Relaxed structures: I222 Ag2BaSnS4(100) on R-3m CaCN2(01-12)

2 cells of Ag2BaSnS4(100) on 6 of CaCN2(01-12), with [010] along [2-1-10]; the film is strained by +2.6% and −0.3% in the plane and −1.0% along its normal. The learned potential PET-MAD placed the film on the substrate, for up to three pairs of terminations. DFT then relaxed up to 6 Å on each side of the interface, with the rest of the substrate held and the rest of the film rigid, and the same atoms of each slab alone.

The interface (28 Ag, 14 Ba, 42 C, 42 Ca, 84 N, 56 S and 14 Sn atoms), relaxed in r2SCAN+rVV10:
280
Lattice="7.3338 0 0 0 16.1367 0 0 0 57.6" pbc="T T F"
N 1.835 1.681 7.122
N 5.502 1.681 7.122
N 1.835 7.06 7.122
N 5.502 7.06 7.122
N 1.835 12.439 7.122
N 5.502 12.439 7.122
C 1.836 0.521 7.487
C 5.503 0.521 7.487
C 1.836 5.9 7.487
C 5.503 5.9 7.487
C 1.836 11.279 7.487
C 5.503 11.279 7.487
Ca 0.003 3.148 7.564
Ca 3.67 3.148 7.564
Ca 0.003 8.527 7.564
Ca 3.67 8.527 7.564
Ca 0.003 13.906 7.564
Ca 3.67 13.906 7.564
N 1.837 4.724 7.877
N 5.503 4.724 7.877
N 1.837 10.103 7.877
N 5.503 10.103 7.877
N 1.837 15.482 7.877
N 5.503 15.482 7.877
N 0 2.966 9.964
N 3.667 2.966 9.964
N 0 8.344 9.964
N 3.667 8.344 9.964
N 0 13.723 9.964
N 3.667 13.723 9.964
C 0 1.831 10.425
C 3.667 1.831 10.425
Ca 1.835 4.524 10.384
Ca 5.502 4.524 10.384
C 0 7.21 10.425
C 3.667 7.21 10.425
Ca 1.835 9.903 10.384
Ca 5.502 9.903 10.384
C 0 12.588 10.425
C 3.667 12.588 10.425
Ca 1.835 15.282 10.384
Ca 5.502 15.282 10.384
N 0.001 0.696 10.887
N 3.667 0.696 10.887
N 0.001 6.075 10.887
N 3.667 6.075 10.887
N 0.001 11.454 10.887
N 3.667 11.454 10.887
N 1.833 4.2 12.845
N 5.5 4.2 12.845
N 1.833 9.579 12.845
N 5.5 9.579 12.845
N 1.833 14.957 12.845
N 5.5 14.957 12.845
Ca 0 0.379 13.329
Ca 3.667 0.379 13.329
C 1.833 3.069 13.329
C 5.5 3.069 13.329
Ca 0 5.758 13.329
Ca 3.667 5.758 13.329
C 1.833 8.448 13.329
C 5.5 8.448 13.329
Ca 0 11.137 13.329
Ca 3.667 11.137 13.329
C 1.833 13.826 13.329
C 5.5 13.826 13.329
N 1.833 1.938 13.813
N 5.5 1.938 13.813
N 1.833 7.317 13.813
N 5.5 7.317 13.813
N 1.833 12.696 13.813
N 5.5 12.696 13.813
N 0 0.071 15.764
N 3.667 0.071 15.764
N 0 5.449 15.764
N 3.667 5.449 15.764
N 0 10.828 15.764
N 3.667 10.828 15.764
Ca 1.833 1.629 16.248
Ca 5.5 1.629 16.248
C 0 4.319 16.248
C 3.667 4.319 16.248
Ca 1.833 7.008 16.248
Ca 5.5 7.008 16.248
C 0 9.697 16.248
C 3.667 9.697 16.248
Ca 1.833 12.387 16.248
Ca 5.5 12.387 16.248
C 0 15.076 16.248
C 3.667 15.076 16.248
N 0 3.188 16.732
N 3.667 3.188 16.732
N 0 8.567 16.732
N 3.667 8.567 16.732
N 0 13.946 16.732
N 3.667 13.946 16.732
N 1.833 1.321 18.683
N 5.5 1.321 18.683
N 1.833 6.699 18.683
N 5.5 6.699 18.683
N 1.833 12.078 18.683
N 5.5 12.078 18.683
C 1.833 0.19 19.167
C 5.5 0.19 19.167
Ca 0 2.879 19.167
Ca 3.667 2.879 19.167
C 1.833 5.569 19.167
C 5.5 5.569 19.167
Ca 0 8.258 19.167
Ca 3.667 8.258 19.167
C 1.833 10.947 19.167
C 5.5 10.947 19.167
Ca 0 13.637 19.167
Ca 3.667 13.637 19.167
N 1.833 4.438 19.652
N 5.5 4.438 19.652
N 1.833 9.817 19.652
N 5.5 9.817 19.652
N 1.833 15.195 19.652
N 5.5 15.195 19.652
N 3.641 2.622 21.625
N 7.306 2.622 21.63
N 3.662 7.992 21.578
N 7.327 7.953 21.58
N 0.016 13.309 21.615
N 3.695 13.284 21.615
C 0.01 1.45 21.998
C 3.663 1.454 22.009
Ca 1.804 4.157 22.121
Ca 5.464 4.175 22.1
C 7.316 6.846 22.106
C 3.635 6.873 22.071
Ca 1.81 9.494 22.076
Ca 5.505 9.507 22.081
C 3.665 12.139 22.056
C 0.011 12.166 22.06
Ca 1.871 14.851 22.074
Ca 5.517 14.87 22.078
N 0.047 0.282 22.367
N 3.684 0.293 22.398
N 0.007 11.024 22.509
N 3.635 10.993 22.492
N 7.306 5.739 22.639
N 3.608 5.756 22.579
N 1.829 4.12 24.623
N 5.345 4.141 24.564
N 1.76 9.135 24.636
N 5.549 9.143 24.565
N 1.905 14.742 24.587
N 5.556 14.797 24.631
C 5.486 2.917 24.7
Ca 0.07 0.203 24.756
Ca 3.729 0.262 24.833
N 5.629 1.72 24.8
C 5.465 13.567 24.762
C 1.838 2.902 24.856
Ca 3.655 10.802 24.909
Ca 7.283 10.939 24.93
N 5.383 12.361 24.868
C 1.891 13.535 24.862
Ca 3.597 5.649 24.958
N 1.846 1.706 25.05
Ca 7.256 5.508 25.055
N 1.87 12.341 25.113
C 5.512 8.096 25.205
C 1.738 8.135 25.333
N 5.47 7.035 25.843
N 1.72 7.083 26.007
S 7.093 4.027 27.478
S 3.842 9.578 27.533
S 4.085 0.986 27.6
S 7.084 11.993 27.645
Ag 1.852 10.874 28.012
Ag 2.093 7.432 28.152
Sn 5.554 2.579 28.602
Ba 5.555 6.692 28.687
Ag 1.766 4.178 28.935
Sn 5.474 10.728 28.88
Ag 2.008 1.222 28.974
Ba 5.57 14.639 29.052
S 4.039 3.996 29.901
S 7.053 1.257 30.006
S 6.833 9.187 30.127
S 4.043 12.148 30.18
S 2.965 7.83 30.43
S 0.511 13.32 30.747
S 0.266 5.155 30.866
S 3.345 16.114 30.9
Ag 5.581 0.969 32.096
Ag 5.392 4.221 32.099
Sn 1.755 6.564 32.091
Ba 1.835 10.663 32.091
Ag 5.643 12.348 32.058
Sn 1.858 14.688 32.131
Ag 5.499 9.14 32.161
Ba 1.835 2.577 32.307
S 3.24 5.228 33.507
S 0.437 8.012 33.509
S 3.24 13.296 33.507
S 0.437 16.08 33.509
S 4.102 1.197 34.14
S 6.908 3.98 34.14
S 4.102 9.266 34.14
S 6.908 12.049 34.14
Ag 1.841 0.068 35.516
Sn 5.506 2.588 35.517
Ag 1.837 5.106 35.517
Ba 5.505 6.622 35.518
Ag 1.841 8.136 35.516
Sn 5.506 10.656 35.517
Ag 1.837 13.174 35.517
Ba 5.505 14.691 35.518
S 6.907 1.194 36.895
S 4.104 3.978 36.897
S 6.907 9.262 36.895
S 4.104 12.046 36.897
S 0.435 5.232 37.529
S 3.241 8.014 37.528
S 0.435 13.3 37.529
S 3.241 16.083 37.528
Ag 5.503 1.071 38.905
Ba 1.838 2.588 38.906
Ag 5.508 4.102 38.904
Sn 1.839 6.622 38.905
Ag 5.503 9.14 38.905
Ba 1.838 10.656 38.906
Ag 5.508 12.17 38.904
Sn 1.839 14.69 38.905
S 3.24 5.228 40.283
S 0.437 8.012 40.285
S 3.24 13.296 40.283
S 0.437 16.08 40.285
S 4.102 1.197 40.917
S 6.908 3.98 40.916
S 4.102 9.266 40.917
S 6.908 12.049 40.916
Ag 1.841 0.068 42.292
Sn 5.506 2.588 42.294
Ag 1.837 5.106 42.293
Ba 5.505 6.622 42.294
Ag 1.841 8.136 42.292
Sn 5.506 10.656 42.294
Ag 1.837 13.174 42.293
Ba 5.505 14.691 42.294
S 6.907 1.194 43.671
S 4.104 3.978 43.673
S 6.907 9.262 43.671
S 4.104 12.046 43.673
S 0.435 5.232 44.305
S 3.241 8.014 44.304
S 0.435 13.3 44.305
S 3.241 16.083 44.304
Ba 1.839 2.588 45.572
Ba 1.839 10.657 45.572
Ag 5.437 0.998 45.747
Ag 5.567 4.181 45.75
Sn 1.84 6.622 45.693
Ag 5.437 9.067 45.747
Ag 5.567 12.25 45.75
Sn 1.84 14.69 45.693
S 3.317 5.253 46.973
S 0.367 7.991 46.976
S 3.317 13.321 46.973
S 0.367 16.059 46.976
S 3.971 1.259 47.857
S 7.042 3.92 47.854
S 3.971 9.327 47.857
S 7.042 11.989 47.854
Ag 1.623 1.15 48.948
Ag 2.059 4.017 48.946
Ba 5.51 6.622 48.889
Ag 1.623 9.218 48.948
Ag 2.059 12.085 48.946
Ba 5.51 14.691 48.889
Sn 5.506 2.59 49.263
Sn 5.506 10.659 49.263
S 6.916 1.066 50.43
S 4.099 4.114 50.431
S 6.916 9.135 50.43
S 4.099 12.182 50.431

The strained slab of I222 Ag2BaSnS4(100) alone (28 Ag, 14 Ba, 56 S and 14 Sn atoms), relaxed in r2SCAN+rVV10:
112
Lattice="7.3338 0 0 0 16.1367 0 0 0 38.4" pbc="T T F"
S 4.089 1.065 7.688
S 6.918 4.114 7.69
S 4.088 9.133 7.688
S 6.917 12.182 7.69
Sn 5.503 2.589 8.841
Sn 5.502 10.658 8.842
Ag 2.067 1.174 9.196
Ag 1.609 4.003 9.194
Ba 5.502 6.624 9.227
Ag 2.066 9.242 9.196
Ag 1.607 12.072 9.195
Ba 5.502 14.692 9.227
S 7.045 1.265 10.256
S 3.96 3.912 10.254
S 7.044 9.334 10.256
S 3.959 11.98 10.254
S 0.355 5.248 11.146
S 3.314 7.994 11.147
S 0.355 13.317 11.146
S 3.314 16.062 11.147
Ag 5.559 1.014 12.35
Ag 5.559 9.08 12.349
Ag 5.442 4.17 12.351
Sn 1.835 6.62 12.43
Ag 5.442 12.239 12.351
Sn 1.835 14.688 12.43
Ba 1.834 2.587 12.569
Ba 1.834 10.655 12.569
S 3.238 5.227 13.805
S 0.435 8.012 13.806
S 3.238 13.296 13.805
S 0.435 16.08 13.806
S 4.099 1.197 14.438
S 6.906 3.98 14.437
S 4.099 9.265 14.438
S 6.906 12.048 14.437
Ag 1.839 0.067 15.814
Sn 5.503 2.587 15.815
Ag 1.834 5.105 15.815
Ba 5.502 6.622 15.815
Ag 1.839 8.136 15.814
Sn 5.503 10.656 15.815
Ag 1.834 13.174 15.815
Ba 5.502 14.69 15.815
S 6.905 1.193 17.193
S 4.102 3.977 17.195
S 6.905 9.262 17.193
S 4.102 12.046 17.195
S 0.433 5.231 17.826
S 3.239 8.014 17.826
S 0.433 13.3 17.826
S 3.239 16.082 17.826
Ag 5.501 1.071 19.203
Ba 1.836 2.588 19.204
Ag 5.506 4.101 19.202
Sn 1.837 6.622 19.203
Ag 5.501 9.139 19.203
Ba 1.836 10.656 19.204
Ag 5.506 12.17 19.202
Sn 1.837 14.69 19.203
S 3.238 5.227 20.581
S 0.435 8.012 20.583
S 3.238 13.296 20.581
S 0.435 16.08 20.583
S 4.099 1.197 21.214
S 6.906 3.98 21.213
S 4.099 9.265 21.214
S 6.906 12.048 21.213
Ag 1.839 0.067 22.59
Sn 5.503 2.587 22.591
Ag 1.834 5.105 22.591
Ba 5.502 6.622 22.592
Ag 1.839 8.136 22.59
Sn 5.503 10.656 22.591
Ag 1.834 13.174 22.591
Ba 5.502 14.69 22.592
S 6.905 1.193 23.969
S 4.102 3.977 23.971
S 6.905 9.262 23.969
S 4.102 12.046 23.971
S 0.433 5.231 24.602
S 3.239 8.014 24.602
S 0.433 13.3 24.602
S 3.239 16.082 24.602
Ba 1.837 2.588 25.87
Ba 1.837 10.656 25.87
Ag 5.435 0.998 26.044
Ag 5.565 4.181 26.048
Sn 1.838 6.622 25.99
Ag 5.435 9.066 26.044
Ag 5.565 12.249 26.048
Sn 1.838 14.69 25.99
S 3.315 5.252 27.271
S 0.365 7.991 27.273
S 3.315 13.32 27.271
S 0.365 16.059 27.273
S 3.968 1.258 28.155
S 7.04 3.92 28.152
S 3.968 9.327 28.155
S 7.04 11.988 28.152
Ag 1.621 1.15 29.246
Ag 2.056 4.016 29.243
Ba 5.508 6.622 29.186
Ag 1.621 9.218 29.246
Ag 2.056 12.085 29.243
Ba 5.508 14.69 29.186
Sn 5.504 2.59 29.561
Sn 5.504 10.658 29.561
S 6.914 1.066 30.727
S 4.097 4.114 30.729
S 6.914 9.134 30.727
S 4.097 12.182 30.729
